Relaxed structures from a DFT study of the aqueous cleavage of the Ga-O bond of Ga(OH)2(H2O)-OZn(OH)(H2O)2 (a cluster model of an oxide of In, Ga, Zn or Sn, such as IGZO or ITO) by oxalic acid; 3 further explicit waters

They can include metastable forms and fragments. Learned potentials proposed many of the starting structures.

The reactants' complex (2 C, 1 Ga, 17 H, 14 O and 1 Zn atoms, singlet), relaxed in B3LYP-D4 in a continuum of water:
35
pbc="F F F"
O 0.094 -2.079 0.802
Zn 1.618 -1.057 -0.002
O 2.872 -0.68 1.532
O 2.153 -2.153 -1.585
O 1.189 0.782 -0.505
Ga 0.767 2.117 0.739
O 1.348 1.288 2.318
O 1.669 3.65 0.266
O -0.076 1.011 -2.876
O -1.724 -1.442 -1.067
C -2.341 -0.373 -0.798
O -2.455 0.64 -1.518
C -3.052 -0.355 0.576
O -2.741 0.602 1.415
O -3.873 -1.219 0.855
O 0.031 -1.819 -3.077
O -1.08 2.371 0.872
O -0.467 -0.644 2.967
H -0.177 -1.604 1.645
H 2.417 0.089 2.003
H 2.961 -1.398 2.18
H 2.949 -1.844 -2.046
H 1.395 -2.105 -2.251
H 0.749 0.888 -1.392
H 1.319 4.429 0.724
H -0.986 0.943 -2.501
H 0.081 0.113 -3.23
H 1.6 1.912 3.016
H -0.673 -1.987 0.178
H -0.694 -1.712 -2.402
H -0.276 -2.486 -3.71
H -1.419 2.963 0.182
H -2.026 1.313 1.096
H -1.334 -0.247 2.779
H 0.178 0.094 2.814

The products' complex (2 C, 1 Ga, 17 H, 14 O and 1 Zn atoms, singlet), relaxed in B3LYP-D4 in a continuum of water:
35
pbc="F F F"
O 1.421 -0.215 -1
Zn 1.723 0.129 0.954
O 2.813 1.795 1.025
O 2.428 -1.603 1.641
O 0.041 0.441 1.953
Ga -0.974 -2.791 0.644
O 0.811 -3.306 0.633
O -1.268 -1.799 2.187
O -2.071 -4.226 0.323
O -1.7 1.34 -1.945
C -1.924 0.131 -2.26
O -2.043 -0.332 -3.408
C -2.061 -0.861 -1.092
O -3.124 -1 -0.492
O -0.973 -1.529 -0.828
O 1.183 3.481 -0.086
O -1.259 2.268 0.528
O 0.899 2.008 -2.419
H 0.588 -0.737 -1.091
H 3.079 2.074 1.916
H 2.232 2.539 0.642
H 3.336 -1.806 1.366
H 1.83 -2.351 1.264
H 0.938 -4.221 0.926
H -2.212 -1.645 2.344
H -0.509 -0.401 2.07
H -3.005 -3.968 0.331
H 1.3 0.598 -1.564
H -0.08 1.877 -2.427
H 1.197 3.129 -1.004
H -1.493 1.898 -0.369
H -2.063 2.688 0.868
H -0.531 1.103 1.474
H 0.3 3.191 0.24
H 1.171 2.099 -3.345

An intermediate (2 C, 1 Ga, 17 H, 14 O and 1 Zn atoms, singlet), relaxed in B3LYP-D4 in a continuum of water:
35
pbc="F F F"
O -0.444 -1.923 1.219
Zn 1.323 -0.975 0.984
O 1.703 0.044 2.687
O 2.755 -2.301 0.587
O 1.124 0.494 -0.272
Ga -0.06 2.021 0.023
O 0.875 3.265 -0.984
O 0.076 1.865 1.903
O 0.928 -0.967 -2.653
O -3.784 1.064 -1.126
C -2.747 1.579 -0.725
O -1.582 1.012 -0.748
C -2.733 3.02 -0.123
O -3.784 3.661 -0.052
O -1.575 3.409 0.252
O 2.936 -2.666 -1.981
O -1.357 -1.638 -1.309
O -1.775 -0.048 2.569
H -1.029 -1.296 1.739
H 1.109 0.857 2.555
H 1.413 -0.389 3.506
H 2.643 -3.163 1.02
H 2.868 -2.483 -0.405
H 1.087 0.154 -1.191
H -0.16 2.683 2.363
H 0.774 -0.646 -3.554
H 0.063 -1.321 -2.335
H 1.719 2.885 -1.27
H -0.86 -1.975 0.319
H 2.235 -2.054 -2.325
H 3.771 -2.332 -2.343
H -1.568 -0.681 -1.167
H -2.16 -2.042 -1.67
H -2.619 0.183 2.151
H -1.166 0.705 2.355

An intermediate (2 C, 1 Ga, 17 H, 14 O and 1 Zn atoms, singlet), relaxed in B3LYP-D4 in a continuum of water:
35
pbc="F F F"
O -0.381 -1.643 0.895
Zn 1.228 -0.983 -0.128
O 2.525 -0.358 1.262
O 1.639 -2.345 -1.514
O 0.774 0.727 -0.987
Ga 0.115 2.135 0.046
O 0.255 3.795 -0.701
O 1.067 1.873 1.622
O 1.904 -1.644 3.519
O -2.138 -1.031 -1.006
C -2.399 0.199 -1.126
O -2.513 0.842 -2.194
C -2.623 0.988 0.178
O -3.676 0.84 0.797
O -1.691 1.806 0.561
O -0.509 -2.138 -2.956
O -0.163 0.582 -3.542
O -0.275 -0.027 3.044
H -0.494 -1.081 1.708
H 2.18 0.55 1.486
H 2.425 -0.881 2.108
H 0.823 -2.376 -2.124
H 1.781 -3.246 -1.18
H 0.488 0.702 -1.934
H 1.329 2.691 2.069
H 2.422 -1.426 4.308
H 1.08 -1.108 3.588
H -0.592 4.096 -1.063
H -1.165 -1.471 0.305
H -1.169 -1.826 -2.288
H -0.298 -1.314 -3.442
H -1.093 0.749 -3.255
H 0.046 1.26 -4.202
H -1.053 0.299 3.521
H 0.153 0.764 2.625

An intermediate (2 C, 1 Ga, 17 H, 14 O and 1 Zn atoms, singlet), relaxed in B3LYP-D4 in a continuum of water:
35
pbc="F F F"
O -1.547 3.182 0.728
Zn -1.409 1.349 1.184
O 0.137 0.664 2.257
O -2.93 0.161 1.764
O -0.98 0.232 -0.587
Ga -0.729 -1.872 -0.323
O -2.486 -1.893 0.273
O 0.653 -1.526 0.877
O 1.006 1.324 -1.599
O -0.454 -3.845 -0.484
C -0.125 -4.226 -1.668
O 0.11 -5.38 -2.016
C -0.036 -3.058 -2.706
O 0.262 -3.274 -3.873
O -0.302 -1.889 -2.21
O 0.864 3.642 -0.188
O 2.741 -0.106 -0.082
O 2.305 2.092 1.607
H -0.08 3.58 0.168
H 0.379 -0.224 1.859
H 0.945 1.237 2.104
H -3.816 0.525 1.607
H 0.982 4.539 -0.532
H -0.125 0.693 -1.052
H 0.944 -2.337 1.322
H 2.651 1.383 1.024
H 1.013 2.225 -1.185
H -2.772 -2.778 0.543
H -1.795 3.724 1.491
H 1.753 0.836 -1.169
H -2.865 -0.702 1.224
H 3.478 -0.654 -0.388
H 2.042 -0.727 0.254
H -1.713 0.362 -1.214
H 1.898 2.742 0.988
